Relaxed point defects in MoSe2S2W (P3m1)

Each is one defect in a periodic cell, named by the atoms that it adds and removes. Nearby atoms may have rearranged, and its site needn't be the most stable one. Unless it was free, the lattice is the bulk crystal's, which may come from another functional.

W in place of one S atom (Mo9S17Se18W10, charge -2), loosely relaxed in r2SCAN+rVV10:
54
Lattice="9.7068 0 0 4.8534 8.4063 0 0 0 12.7628" pbc="T T T"
Mo 3.303 1.914 0.092
Se 8.119 0.947 1.543
Se 4.879 6.563 1.537
Se 1.622 0.934 1.6
Se 6.452 3.725 1.581
Se 9.668 3.707 1.58
Se 8.049 6.516 1.577
Se 11.357 6.561 1.618
Se 4.933 0.874 1.686
Se 3.225 3.839 1.692
S 3.218 1.855 4.942
S 6.453 1.855 4.914
S 9.679 1.861 4.915
S 4.839 4.658 4.924
S 8.072 4.657 4.936
S 11.301 4.659 4.924
S 6.452 7.446 4.918
S 9.693 7.453 4.921
S 12.925 7.463 4.926
W 1.577 0.909 6.428
W 4.853 0.908 6.454
W 8.071 0.936 6.452
W 3.214 3.745 6.456
W 6.451 3.713 6.451
W 9.701 3.716 6.463
W 4.845 6.529 6.456
W 8.073 6.543 6.46
W 11.309 6.526 6.451
Se 3.174 1.832 8.158
Se 6.45 1.855 8.164
Se 9.708 1.855 8.181
Se 4.838 4.656 8.161
Se 8.07 4.66 8.153
Se 11.309 4.66 8.162
Se 6.46 7.474 8.178
Se 9.695 7.46 8.159
Se 12.929 7.465 8.151
W 2.385 1.386 10.609
S 4.664 0.852 11.144
S 8.104 0.943 11.13
S 3.075 3.618 11.146
S 6.428 3.714 11.113
S 9.729 3.719 11.122
S 11.313 6.529 11.134
S 4.867 6.553 11.129
S 8.086 6.556 11.115
Mo 9.779 1.88 12.611
Mo 8.058 4.649 12.639
Mo 6.525 7.523 12.61
Mo 12.93 7.471 12.629
Mo 6.431 1.863 12.655
Mo 4.826 4.643 12.651
Mo 11.282 4.694 12.686
Mo 9.704 7.415 12.681

W in place of one S atom (Mo9S17Se18W10, charge -4), relaxed in r2SCAN+rVV10:
54
Lattice="9.7068 0 0 4.8534 8.4063 0 0 0 12.7628" pbc="T T T"
Mo 3.207 1.92 0.084
Mo 6.477 1.919 0.078
Mo 8.043 4.632 0.087
Mo 11.355 4.621 0.086
Mo 4.846 4.665 0.083
Mo 6.418 7.448 0.087
Mo 12.986 7.45 0.082
Mo 9.697 7.464 0.088
Mo 9.698 1.863 0.36
Se 4.847 0.947 1.744
Se 11.328 6.529 1.748
Se 3.241 3.739 1.799
Se 6.463 3.738 1.799
Se 4.851 6.53 1.799
Se 8.088 6.536 1.757
Se 1.687 0.916 2.116
Se 8.013 0.896 2.117
Se 9.722 3.808 2.105
W 9.693 1.862 3.617
S 3.272 1.896 4.724
S 6.448 1.896 4.721
S 4.861 4.672 4.725
S 8.057 4.678 4.732
S 11.37 4.68 4.726
S 6.463 7.439 4.73
S 12.958 7.435 4.721
S 9.722 7.482 4.747
W 1.583 0.968 6.123
W 8.148 0.967 6.117
W 9.718 3.695 6.126
W 4.865 0.94 6.282
W 3.264 3.75 6.262
W 6.458 3.751 6.261
W 4.862 6.516 6.258
W 8.106 6.548 6.269
W 11.334 6.544 6.279
Se 9.71 1.869 7.812
Se 3.197 1.853 7.918
Se 6.52 1.857 7.92
Se 8.126 4.643 7.911
Se 11.295 4.639 7.917
Se 6.466 7.515 7.909
Se 12.96 7.512 7.917
Se 4.855 4.668 7.983
Se 9.712 7.472 7.974
S 4.846 0.948 11.333
S 3.233 3.736 11.304
S 6.464 3.737 11.311
S 4.85 6.533 11.316
S 8.071 6.528 11.337
S 11.332 6.527 11.334
S 1.525 0.971 11.465
S 8.172 0.98 11.462
S 9.695 3.638 11.461

W in place of one S atom (Mo9S17Se18W10, charge +1, atomic moments summing to 0.9 μB), loosely relaxed in r2SCAN+rVV10:
54
Lattice="9.7068 0 0 4.8534 8.4063 0 0 0 12.7628" pbc="T T T"
Mo 3.238 1.875 0.037
Mo 6.474 1.876 0.04
Mo 9.711 1.873 0.013
Mo 4.853 4.672 0.033
Mo 8.086 4.671 0.034
Mo 11.33 4.673 0.036
Mo 6.468 7.473 0.036
Mo 9.709 7.475 0.031
Mo 12.949 7.474 0.041
Se 1.609 0.949 1.73
Se 4.859 0.94 1.726
Se 8.117 0.953 1.736
Se 3.243 3.744 1.729
Se 6.473 3.746 1.729
Se 9.712 3.729 1.729
Se 4.859 6.538 1.73
Se 8.095 6.545 1.726
Se 11.329 6.545 1.728
W 9.693 1.863 4.493
S 3.228 1.874 4.786
S 6.478 1.89 4.795
S 8.07 4.635 4.779
S 4.85 4.666 4.783
S 11.333 4.65 4.784
S 6.436 7.468 4.78
S 9.705 7.466 4.778
S 12.974 7.462 4.793
W 1.572 0.936 6.299
W 4.855 0.933 6.314
W 8.15 0.962 6.298
W 3.256 3.743 6.313
W 6.449 3.747 6.323
W 9.693 3.694 6.296
W 4.858 6.511 6.325
W 8.092 6.536 6.3
W 11.33 6.536 6.31
Se 3.23 1.872 8.001
Se 6.457 1.871 8.008
Se 4.848 4.664 8.041
Se 8.074 4.668 8.013
Se 11.331 4.655 8.001
Se 6.471 7.452 8.018
Se 9.701 7.461 7.998
Se 12.942 7.452 8.011
Se 9.703 1.86 8.054
S 1.63 0.936 11.272
S 4.861 0.946 11.276
S 8.089 0.937 11.276
S 3.238 3.743 11.273
S 6.474 3.742 11.274
S 9.712 3.751 11.272
S 4.856 6.544 11.274
S 8.09 6.544 11.275
S 11.335 6.545 11.276

W in place of one S atom (Mo9S17Se18W10, charge -1, atomic moments summing to 2.6 μB), loosely relaxed in r2SCAN+rVV10:
54
Lattice="9.7068 0 0 4.8534 8.4063 0 0 0 12.7628" pbc="T T T"
Se 1.646 0.96 1.631
Se 6.509 3.77 1.629
Se 9.733 3.776 1.649
Se 4.885 6.569 1.631
Se 8.117 6.564 1.632
Se 11.357 6.563 1.645
Se 4.9 0.947 1.661
Se 8.109 0.948 1.653
Se 3.272 3.782 1.657
S 3.211 1.84 4.877
S 6.438 1.835 4.878
S 9.668 1.841 4.869
S 4.819 4.637 4.879
S 8.063 4.64 4.882
S 11.295 4.64 4.88
S 6.44 7.429 4.867
S 9.679 7.442 4.878
S 12.91 7.444 4.878
W 1.585 0.899 6.376
W 4.829 0.902 6.408
W 8.062 0.908 6.405
W 3.204 3.712 6.408
W 6.444 3.707 6.404
W 9.687 3.706 6.407
W 4.825 6.513 6.404
W 8.065 6.517 6.404
W 11.3 6.512 6.406
Se 3.176 1.819 8.098
Se 6.439 1.837 8.103
Se 9.697 1.82 8.108
Se 4.823 4.639 8.101
Se 8.058 4.639 8.1
Se 11.293 4.642 8.106
Se 9.679 7.438 8.104
Se 12.911 7.441 8.103
Se 6.437 7.459 8.102
W 1.678 1.072 10.827
S 4.864 0.948 11.194
S 8.14 0.951 11.196
S 3.24 3.738 11.189
S 9.772 3.726 11.184
S 6.503 3.762 11.188
S 4.887 6.591 11.183
S 8.111 6.605 11.178
S 11.351 6.558 11.189
Mo 3.261 1.89 12.729
Mo 6.494 1.888 12.718
Mo 9.734 1.897 12.721
Mo 4.879 4.693 12.707
Mo 8.119 4.697 12.697
Mo 11.351 4.7 12.711
Mo 6.504 7.513 12.693
Mo 9.741 7.487 12.707
Mo 12.959 7.487 12.704

W in place of one S atom (Mo9S17Se18W10, charge -3, atomic moments summing to 0.9 μB), loosely relaxed in r2SCAN+rVV10:
54
Lattice="9.7068 0 0 4.8534 8.4063 0 0 0 12.7628" pbc="T T T"
Mo 3.205 1.909 0.094
Mo 6.462 1.891 0.11
Mo 8.062 4.628 0.125
Mo 11.347 4.62 0.099
Mo 4.846 4.663 0.093
Mo 12.963 7.446 0.105
Mo 6.419 7.459 0.12
Mo 9.689 7.461 0.097
Mo 9.699 1.859 0.32
Se 4.827 0.935 1.765
Se 3.241 3.739 1.806
Se 6.449 3.737 1.811
Se 4.841 6.516 1.813
Se 8.085 6.536 1.783
Se 11.312 6.521 1.767
Se 7.982 0.894 2.032
Se 1.666 0.938 2.088
Se 9.717 3.759 2.054
W 9.668 1.841 3.695
S 3.274 1.9 4.717
S 6.466 1.899 4.712
S 4.871 4.679 4.72
S 8.071 4.676 4.721
S 11.374 4.683 4.714
S 6.465 7.458 4.719
S 9.726 7.485 4.736
S 12.973 7.455 4.712
W 1.589 0.978 6.126
W 8.149 0.973 6.132
W 9.73 3.695 6.122
W 3.271 3.756 6.249
W 6.469 3.753 6.25
W 4.87 6.528 6.249
W 4.873 0.945 6.267
W 8.111 6.555 6.251
W 11.341 6.554 6.26
Se 9.718 1.876 7.82
Se 3.208 1.861 7.91
Se 6.519 1.865 7.917
Se 11.304 4.649 7.905
Se 8.134 4.651 7.9
Se 6.475 7.518 7.902
Se 12.964 7.513 7.912
Se 4.863 4.675 7.968
Se 9.719 7.475 7.957
S 4.845 0.946 11.342
S 3.233 3.734 11.314
S 6.473 3.728 11.34
S 4.847 6.538 11.339
S 11.331 6.523 11.346
S 9.694 3.651 11.449
S 8.056 6.518 11.363
S 1.538 0.958 11.45
S 8.149 0.963 11.451

W in place of one Se atom (Mo9S18Se17W10, charge +2), loosely relaxed in r2SCAN+rVV10:
54
Lattice="9.7068 0 0 4.8534 8.4063 0 0 0 12.7628" pbc="T T T"
Se 1.646 0.934 1.632
Se 4.876 0.941 1.618
Se 8.099 0.935 1.624
Se 3.25 3.739 1.625
Se 6.49 3.737 1.622
Se 9.725 3.754 1.632
Se 4.869 6.543 1.622
Se 8.106 6.543 1.621
Se 11.346 6.546 1.618
S 9.695 1.86 4.826
S 6.427 1.896 4.939
S 4.837 4.664 4.945
S 12.938 7.424 4.941
S 3.226 1.883 4.963
S 8.068 4.663 4.978
S 11.317 4.651 4.976
S 6.453 7.447 4.968
S 9.682 7.456 4.965
W 8.126 0.958 6.415
W 4.845 0.928 6.475
W 1.534 0.968 6.474
W 9.691 3.63 6.499
W 3.243 3.745 6.485
W 6.441 3.753 6.476
W 4.846 6.508 6.473
W 8.08 6.536 6.501
W 11.313 6.538 6.482
W 9.609 1.751 8.24
Se 3.204 1.87 8.179
Se 6.482 1.878 8.17
Se 8.072 4.626 8.204
Se 11.308 4.639 8.187
Se 4.835 4.66 8.2
Se 6.418 7.484 8.204
Se 9.697 7.469 8.193
Se 12.96 7.481 8.179
S 4.871 0.94 11.171
S 1.613 0.953 11.167
S 8.145 0.96 11.155
S 3.253 3.741 11.174
S 6.487 3.744 11.172
S 9.726 3.716 11.168
S 4.872 6.54 11.172
S 8.104 6.542 11.175
S 11.344 6.542 11.172
Mo 3.248 1.87 12.686
Mo 6.491 1.871 12.679
Mo 9.726 1.874 12.718
Mo 4.865 4.669 12.69
Mo 8.102 4.667 12.688
Mo 11.339 4.67 12.687
Mo 6.481 7.474 12.688
Mo 9.722 7.475 12.687
Mo 12.961 7.477 12.681

W in place of one Se atom (Mo9S18Se17W10, charge -2), loosely relaxed in r2SCAN+rVV10:
54
Lattice="9.7068 0 0 4.8534 8.4063 0 0 0 12.7628" pbc="T T T"
Se 4.855 0.941 1.649
Se 8.085 0.917 1.645
Se 3.241 3.715 1.645
Se 6.458 3.731 1.646
Se 4.855 6.539 1.643
Se 8.084 6.528 1.617
Se 11.311 6.524 1.626
Se 1.609 0.929 1.655
Se 9.709 3.737 1.658
S 9.717 1.872 4.807
S 4.85 4.674 4.823
S 3.237 1.854 4.921
S 6.468 1.868 4.917
S 8.061 4.673 4.887
S 11.371 4.677 4.882
S 6.48 7.498 4.921
S 9.715 7.456 4.899
S 12.956 7.459 4.901
W 4.861 0.916 6.409
W 3.303 3.744 6.413
W 9.725 3.704 6.374
W 6.418 3.771 6.414
W 4.87 6.476 6.423
W 8.098 6.548 6.423
W 11.346 6.527 6.417
W 1.521 1.017 6.473
W 8.206 0.979 6.451
Se 3.222 1.876 8.123
Se 6.507 1.885 8.106
Se 8.095 4.62 8.112
Se 11.34 4.59 8.118
Se 6.436 7.507 8.12
Se 9.722 7.459 8.129
Se 13.004 7.486 8.117
Se 4.859 4.665 8.164
W 9.63 2.022 8.26
S 1.579 0.952 11.149
S 9.704 3.692 11.148
S 4.854 0.94 11.161
S 8.113 0.943 11.174
S 3.244 3.723 11.172
S 6.453 3.73 11.171
S 4.849 6.527 11.175
S 8.09 6.529 11.189
S 11.308 6.526 11.185
Mo 3.233 1.85 12.694
Mo 6.458 1.87 12.697
Mo 9.71 1.89 12.723
Mo 8.085 4.623 12.693
Mo 11.317 4.63 12.69
Mo 4.849 4.672 12.702
Mo 12.942 7.448 12.695
Mo 6.445 7.485 12.687
Mo 9.695 7.499 12.693

W in place of one Se atom (Mo9S18Se17W10, charge -4), loosely relaxed in r2SCAN+rVV10:
54
Lattice="9.7068 0 0 4.8534 8.4063 0 0 0 12.7628" pbc="T T T"
Mo 6.459 1.862 0.102
Mo 4.841 4.668 0.109
Mo 8.079 4.663 0.118
Mo 11.318 4.686 0.131
Mo 9.712 7.462 0.127
Mo 12.931 7.47 0.129
Mo 3.166 1.834 0.24
Mo 9.759 1.84 0.226
Mo 6.474 7.525 0.222
Se 4.835 0.909 1.841
Se 8.104 0.916 1.833
Se 3.202 3.743 1.844
Se 6.455 3.727 1.8
Se 9.743 3.741 1.835
Se 11.321 6.54 1.813
Se 4.843 6.576 1.832
Se 8.109 6.568 1.834
W 1.623 0.923 3.072
S 9.689 1.846 4.497
S 3.259 1.865 4.483
S 6.459 7.454 4.522
S 6.475 1.841 4.749
S 4.847 4.67 4.745
S 11.325 4.678 4.716
S 9.72 7.456 4.715
S 12.924 7.451 4.713
S 8.091 4.664 4.75
W 1.628 0.933 6.082
W 8.119 0.88 6.248
W 6.475 3.729 6.24
W 9.757 3.74 6.249
W 4.829 6.576 6.248
W 4.848 0.883 6.255
W 3.2 3.748 6.252
W 11.325 6.533 6.269
W 8.123 6.573 6.251
Se 3.186 1.832 7.876
Se 6.481 1.849 7.938
Se 9.766 1.833 7.875
Se 4.854 4.67 7.935
Se 8.091 4.662 7.932
Se 6.476 7.528 7.881
Se 11.327 4.663 7.969
Se 9.71 7.464 7.975
Se 12.94 7.461 7.976
S 11.328 6.544 11.344
S 4.799 0.946 11.402
S 8.132 0.954 11.402
S 3.216 3.694 11.405
S 6.464 3.737 11.357
S 9.714 3.698 11.407
S 4.888 6.571 11.403
S 8.057 6.563 11.405
S 1.617 0.934 11.474

W in place of one Se atom (Mo9S18Se17W10, charge +1, atomic moments summing to 0.9 μB), loosely relaxed in r2SCAN+rVV10:
54
Lattice="9.7068 0 0 4.8534 8.4063 0 0 0 12.7628" pbc="T T T"
Se 1.55 0.962 1.604
Se 4.768 0.967 1.612
Se 8.006 0.959 1.638
Se 3.164 3.753 1.617
Se 6.401 3.765 1.628
Se 9.634 3.78 1.637
Se 4.791 6.568 1.62
Se 8.01 6.577 1.614
Se 11.254 6.568 1.628
S 9.769 1.837 4.852
S 3.343 1.902 4.905
S 4.928 4.636 4.934
S 6.517 7.364 4.902
S 6.556 1.837 4.992
S 8.193 4.615 5.002
S 11.354 4.653 4.976
S 9.754 7.458 4.959
S 12.98 7.46 4.972
W 1.671 0.9 6.331
W 4.888 0.915 6.476
W 8.281 0.941 6.511
W 9.811 3.585 6.52
W 6.532 3.719 6.491
W 3.293 3.763 6.465
W 4.883 6.495 6.458
W 8.154 6.526 6.483
W 11.364 6.532 6.493
Se 6.562 1.845 8.17
Se 3.202 1.901 8.171
Se 4.909 4.645 8.179
Se 8.172 4.604 8.18
Se 11.374 4.628 8.199
Se 6.45 7.477 8.184
Se 9.741 7.466 8.192
Se 13.026 7.464 8.2
W 10.18 1.499 8.434
S 1.471 0.999 11.113
S 4.787 0.961 11.166
S 8.029 0.97 11.177
S 3.165 3.773 11.166
S 6.405 3.763 11.172
S 9.634 3.755 11.174
S 4.775 6.56 11.168
S 8.021 6.566 11.166
S 11.258 6.566 11.176
Mo 3.15 1.898 12.66
Mo 6.394 1.894 12.689
Mo 9.616 1.906 12.714
Mo 4.78 4.692 12.686
Mo 8.012 4.696 12.691
Mo 11.251 4.695 12.692
Mo 6.386 7.502 12.665
Mo 9.632 7.499 12.686
Mo 12.871 7.498 12.694

W in place of one Se atom (Mo9S18Se17W10, charge -3, atomic moments summing to 0.9 μB), loosely relaxed in r2SCAN+rVV10:
54
Lattice="9.7068 0 0 4.8534 8.4063 0 0 0 12.7628" pbc="T T T"
Mo 6.451 1.855 0.119
Mo 4.835 4.656 0.123
Mo 8.071 4.655 0.135
Mo 11.31 4.671 0.139
Mo 9.7 7.457 0.136
Mo 12.92 7.457 0.138
Mo 3.168 1.827 0.232
Mo 9.747 1.824 0.236
Mo 6.455 7.521 0.237
Se 4.822 0.9 1.849
Se 8.093 0.902 1.842
Se 6.45 3.72 1.811
Se 9.734 3.724 1.842
Se 11.308 6.528 1.819
Se 4.828 6.56 1.842
Se 8.094 6.564 1.841
Se 3.191 3.725 1.85
W 1.643 0.945 3.004
S 9.7 1.841 4.513
S 3.306 1.894 4.542
S 6.458 7.485 4.531
S 6.491 1.857 4.735
S 4.865 4.682 4.734
S 8.095 4.67 4.73
S 11.336 4.691 4.709
S 9.734 7.464 4.711
S 12.929 7.458 4.712
W 1.628 0.938 6.09
W 4.868 0.909 6.238
W 8.119 0.894 6.242
W 6.485 3.737 6.239
W 9.755 3.734 6.219
W 3.225 3.756 6.234
W 4.839 6.576 6.241
W 8.113 6.577 6.221
W 11.332 6.538 6.26
Se 3.198 1.843 7.874
Se 9.765 1.843 7.874
Se 6.483 1.856 7.934
Se 4.856 4.675 7.931
Se 8.111 4.677 7.913
Se 11.33 4.661 7.949
Se 6.482 7.529 7.877
Se 9.708 7.472 7.955
Se 12.944 7.466 7.968
S 4.798 0.936 11.406
S 8.12 0.942 11.412
S 3.211 3.689 11.409
S 6.459 3.73 11.37
S 9.703 3.688 11.418
S 11.317 6.533 11.357
S 4.878 6.56 11.414
S 8.043 6.556 11.418
S 1.607 0.925 11.478

Mo in place of one S atom (Mo10S17Se18W9, charge +2), loosely relaxed in r2SCAN+rVV10:
54
Lattice="9.7068 0 0 4.8534 8.4063 0 0 0 12.7628" pbc="T T T"
Mo 3.235 1.873 0.026
Mo 6.471 1.874 0.027
Mo 9.71 1.869 0.006
Mo 4.851 4.67 0.02
Mo 8.083 4.668 0.023
Mo 11.329 4.67 0.025
Mo 6.465 7.471 0.026
Mo 9.707 7.472 0.021
Mo 12.947 7.471 0.03
Se 1.608 0.947 1.72
Se 4.857 0.939 1.714
Se 8.112 0.95 1.723
Se 3.242 3.744 1.716
Se 6.469 3.745 1.716
Se 9.711 3.728 1.72
Se 4.858 6.535 1.717
Se 8.092 6.542 1.715
Se 11.328 6.542 1.716
Mo 9.657 1.825 4.518
S 3.235 1.879 4.795
S 6.486 1.89 4.809
S 8.072 4.64 4.787
S 4.852 4.666 4.797
S 11.338 4.658 4.792
S 6.437 7.47 4.789
S 9.71 7.472 4.783
S 12.978 7.472 4.807
W 4.86 0.931 6.322
W 1.569 0.956 6.289
W 8.14 0.959 6.331
W 3.259 3.749 6.328
W 9.706 3.684 6.284
W 6.451 3.755 6.339
W 4.861 6.507 6.339
W 8.097 6.542 6.305
W 11.327 6.545 6.318
Se 3.229 1.874 8.01
Se 6.465 1.881 8.03
Se 8.085 4.668 8.012
Se 11.328 4.658 8.009
Se 6.471 7.46 8.015
Se 9.704 7.466 8.011
Se 12.951 7.453 8.03
Se 9.714 1.872 8.078
Se 4.848 4.663 8.057
S 1.629 0.933 11.263
S 4.859 0.943 11.267
S 8.088 0.934 11.266
S 3.237 3.74 11.262
S 6.473 3.74 11.262
S 9.712 3.747 11.266
S 4.855 6.543 11.263
S 8.088 6.541 11.266
S 11.333 6.543 11.266

Mo in place of one S atom (Mo10S17Se18W9, charge -2, atomic moments summing to 1.7 μB), loosely relaxed in r2SCAN+rVV10:
54
Lattice="9.7068 0 0 4.8534 8.4063 0 0 0 12.7628" pbc="T T T"
Mo 3.275 1.89 0.13
Se 8.119 0.939 1.604
Se 6.468 3.729 1.632
Se 9.678 3.72 1.637
Se 8.066 6.518 1.637
Se 4.877 6.553 1.602
Se 1.626 0.936 1.675
Se 4.929 0.893 1.725
Se 3.24 3.818 1.731
Se 11.349 6.551 1.656
S 9.662 1.865 4.846
S 6.436 7.443 4.845
S 3.207 1.86 4.886
S 6.447 1.867 4.873
S 4.831 4.665 4.874
S 8.072 4.67 4.892
S 11.301 4.665 4.877
S 9.684 7.467 4.876
S 12.921 7.468 4.878
W 1.548 0.897 6.357
W 4.846 0.922 6.406
W 8.071 0.941 6.4
W 6.447 3.731 6.407
W 9.705 3.711 6.405
W 3.214 3.751 6.406
W 4.843 6.535 6.403
W 11.301 6.533 6.4
W 8.055 6.567 6.405
Se 3.165 1.836 8.071
Se 9.71 1.849 8.128
Se 6.447 1.866 8.108
Se 4.833 4.662 8.11
Se 8.075 4.673 8.095
Se 11.304 4.67 8.109
Se 6.448 7.498 8.132
Se 9.691 7.468 8.108
Se 12.918 7.468 8.102
Mo 2.352 1.362 10.564
S 4.687 0.885 11.206
S 8.129 0.94 11.187
S 3.113 3.615 11.212
S 6.447 3.72 11.161
S 9.745 3.703 11.177
S 11.311 6.527 11.205
S 4.881 6.563 11.188
S 8.078 6.581 11.173
Mo 6.454 1.874 12.711
Mo 9.785 1.876 12.692
Mo 4.849 4.644 12.709
Mo 8.068 4.657 12.689
Mo 11.292 4.672 12.745
Mo 9.692 7.433 12.738
Mo 6.52 7.528 12.696
Mo 12.939 7.465 12.686

Mo in place of one S atom (Mo10S17Se18W9, charge -4), relaxed in r2SCAN+rVV10:
54
Lattice="9.7068 0 0 4.8534 8.4063 0 0 0 12.7628" pbc="T T T"
Mo 3.209 1.912 0.081
Mo 6.472 1.911 0.077
Mo 8.048 4.635 0.086
Mo 11.349 4.627 0.082
Mo 4.846 4.665 0.079
Mo 12.977 7.45 0.082
Mo 6.422 7.451 0.087
Mo 9.696 7.465 0.083
Mo 9.699 1.864 0.345
Se 4.846 0.944 1.746
Se 11.323 6.53 1.749
Se 3.24 3.738 1.793
Se 6.462 3.737 1.793
Se 4.85 6.53 1.794
Se 8.09 6.537 1.758
Se 1.696 0.913 2.079
Se 8 0.889 2.08
Se 9.723 3.82 2.064
Mo 9.694 1.866 3.569
S 3.261 1.895 4.73
S 6.462 1.894 4.728
S 4.862 4.672 4.733
S 8.065 4.667 4.737
S 11.364 4.669 4.731
S 12.963 7.446 4.728
S 6.458 7.45 4.736
S 9.724 7.482 4.751
W 1.585 0.967 6.149
W 8.146 0.964 6.146
W 9.72 3.696 6.152
W 4.866 0.941 6.286
W 3.261 3.749 6.268
W 6.463 3.749 6.268
W 4.863 6.52 6.264
W 8.105 6.548 6.272
W 11.337 6.543 6.283
Se 9.71 1.869 7.837
Se 3.202 1.854 7.93
Se 6.516 1.858 7.933
Se 8.124 4.647 7.922
Se 11.298 4.643 7.928
Se 6.47 7.511 7.92
Se 12.958 7.508 7.929
Se 4.856 4.668 7.986
Se 9.713 7.472 7.974
S 4.846 0.948 11.327
S 3.233 3.736 11.302
S 6.464 3.736 11.311
S 4.85 6.535 11.315
S 8.071 6.529 11.334
S 11.331 6.528 11.329
S 9.694 3.642 11.449
S 1.527 0.969 11.455
S 8.168 0.978 11.454

Mo in place of one S atom (Mo10S17Se18W9, charge +1, atomic moments summing to 0.9 μB), loosely relaxed in r2SCAN+rVV10:
54
Lattice="9.7068 0 0 4.8534 8.4063 0 0 0 12.7628" pbc="T T T"
Mo 3.239 1.873 0.023
Mo 6.472 1.874 0.025
Mo 4.852 4.67 0.021
Mo 8.084 4.67 0.02
Mo 11.33 4.672 0.022
Mo 6.467 7.47 0.021
Mo 9.708 7.473 0.018
Mo 12.948 7.471 0.026
Se 1.612 0.945 1.71
Se 4.859 0.938 1.712
Se 8.114 0.95 1.715
Se 3.241 3.742 1.716
Se 6.472 3.743 1.717
Se 9.711 3.731 1.71
Se 4.859 6.537 1.717
Se 8.094 6.543 1.712
Se 11.329 6.543 1.714
Mo 9.676 1.835 4.445
S 3.212 1.877 4.801
S 6.5 1.891 4.815
S 8.083 4.623 4.793
S 11.323 4.639 4.798
S 4.853 4.669 4.802
S 6.428 7.487 4.796
S 9.707 7.471 4.783
S 12.983 7.482 4.813
W 1.559 0.949 6.331
W 4.856 0.933 6.321
W 8.155 0.968 6.349
W 3.254 3.746 6.327
W 6.457 3.748 6.339
W 9.695 3.678 6.324
W 4.858 6.518 6.341
W 8.095 6.541 6.305
W 11.326 6.54 6.318
Se 3.233 1.872 8.014
Se 6.455 1.872 8.026
Se 8.083 4.673 8.022
Se 11.328 4.661 8.012
Se 6.476 7.457 8.026
Se 9.703 7.466 8.004
Se 12.939 7.452 8.027
Se 9.705 1.866 8.096
Se 4.851 4.665 8.052
S 1.63 0.934 11.258
S 4.86 0.943 11.263
S 8.088 0.935 11.262
S 3.238 3.741 11.26
S 6.473 3.74 11.261
S 9.712 3.749 11.258
S 4.856 6.542 11.261
S 8.09 6.542 11.262
S 11.333 6.544 11.262
Mo 9.711 1.872 12.761

Mo in place of one S atom (Mo10S17Se18W9, charge -1, atomic moments summing to 2.6 μB), relaxed in r2SCAN+rVV10:
54
Lattice="9.7068 0 0 4.8534 8.4063 0 0 0 12.7628" pbc="T T T"
Se 4.887 0.945 1.635
Se 8.095 0.944 1.628
Se 1.638 0.958 1.604
Se 3.26 3.779 1.634
Se 6.493 3.763 1.6
Se 9.718 3.771 1.625
Se 4.869 6.564 1.609
Se 8.105 6.558 1.61
Se 11.341 6.56 1.619
S 6.452 1.846 4.907
S 3.225 1.851 4.901
S 9.679 1.852 4.898
S 4.832 4.648 4.907
S 8.074 4.65 4.908
S 11.307 4.652 4.906
S 6.452 7.438 4.896
S 9.692 7.451 4.905
S 12.923 7.453 4.904
W 1.6 0.91 6.402
W 4.84 0.913 6.436
W 8.073 0.915 6.435
W 3.216 3.721 6.437
W 6.457 3.718 6.435
W 9.698 3.721 6.435
W 4.835 6.522 6.433
W 8.079 6.524 6.433
W 11.313 6.523 6.436
Se 3.194 1.832 8.131
Se 6.453 1.848 8.137
Se 9.706 1.835 8.132
Se 4.836 4.649 8.136
Se 8.073 4.65 8.136
Se 11.308 4.653 8.139
Se 6.452 7.463 8.129
Se 9.692 7.451 8.138
Se 12.925 7.452 8.139
Mo 1.676 1.079 10.641
S 4.836 0.946 11.169
S 8.139 0.947 11.168
S 3.22 3.727 11.166
S 9.765 3.709 11.163
S 6.491 3.758 11.158
S 4.879 6.6 11.157
S 8.091 6.61 11.155
S 11.337 6.554 11.167
Mo 3.249 1.89 12.714
Mo 6.484 1.884 12.687
Mo 9.724 1.89 12.709
Mo 4.867 4.692 12.679
Mo 8.106 4.692 12.672
Mo 11.338 4.691 12.69
Mo 6.49 7.509 12.685
Mo 9.723 7.487 12.683
Mo 12.949 7.487 12.68

Mo in place of one S atom (Mo10S17Se18W9, charge -3, atomic moments summing to 0.8 μB), loosely relaxed in r2SCAN+rVV10:
54
Lattice="9.7068 0 0 4.8534 8.4063 0 0 0 12.7628" pbc="T T T"
Mo 3.286 1.901 0.11
Se 1.614 0.929 1.622
Se 8.113 0.942 1.568
Se 6.447 3.718 1.596
Se 9.663 3.706 1.606
Se 8.047 6.508 1.606
Se 4.873 6.554 1.565
Se 11.35 6.556 1.635
Se 4.922 0.879 1.703
Se 3.221 3.822 1.708
S 3.216 1.865 4.926
S 6.457 1.87 4.895
S 9.672 1.863 4.871
S 4.845 4.669 4.903
S 8.087 4.675 4.934
S 11.302 4.668 4.903
S 6.441 7.452 4.875
S 9.695 7.467 4.901
S 12.93 7.475 4.912
W 1.549 0.901 6.397
W 4.862 0.916 6.433
W 8.079 0.956 6.434
W 6.452 3.724 6.435
W 9.725 3.693 6.44
W 3.219 3.766 6.435
W 4.858 6.536 6.438
W 11.306 6.533 6.425
W 8.059 6.59 6.438
Se 3.172 1.84 8.123
Se 6.451 1.871 8.147
Se 4.846 4.663 8.147
Se 8.084 4.678 8.121
Se 11.316 4.676 8.145
Se 9.705 7.473 8.142
Se 12.926 7.472 8.13
Se 9.729 1.847 8.189
Se 6.456 7.512 8.186
Mo 2.406 1.399 10.561
S 8.112 0.935 11.144
S 6.426 3.711 11.139
S 9.728 3.711 11.144
S 4.867 6.556 11.147
S 8.078 6.562 11.138
S 4.667 0.857 11.17
S 3.081 3.611 11.173
S 11.309 6.526 11.16
Mo 9.77 1.876 12.642
Mo 6.517 7.512 12.646
Mo 12.932 7.468 12.649
Mo 6.433 1.849 12.672
Mo 4.817 4.644 12.67
Mo 8.058 4.648 12.661
Mo 11.282 4.685 12.709
Mo 9.695 7.42 12.706
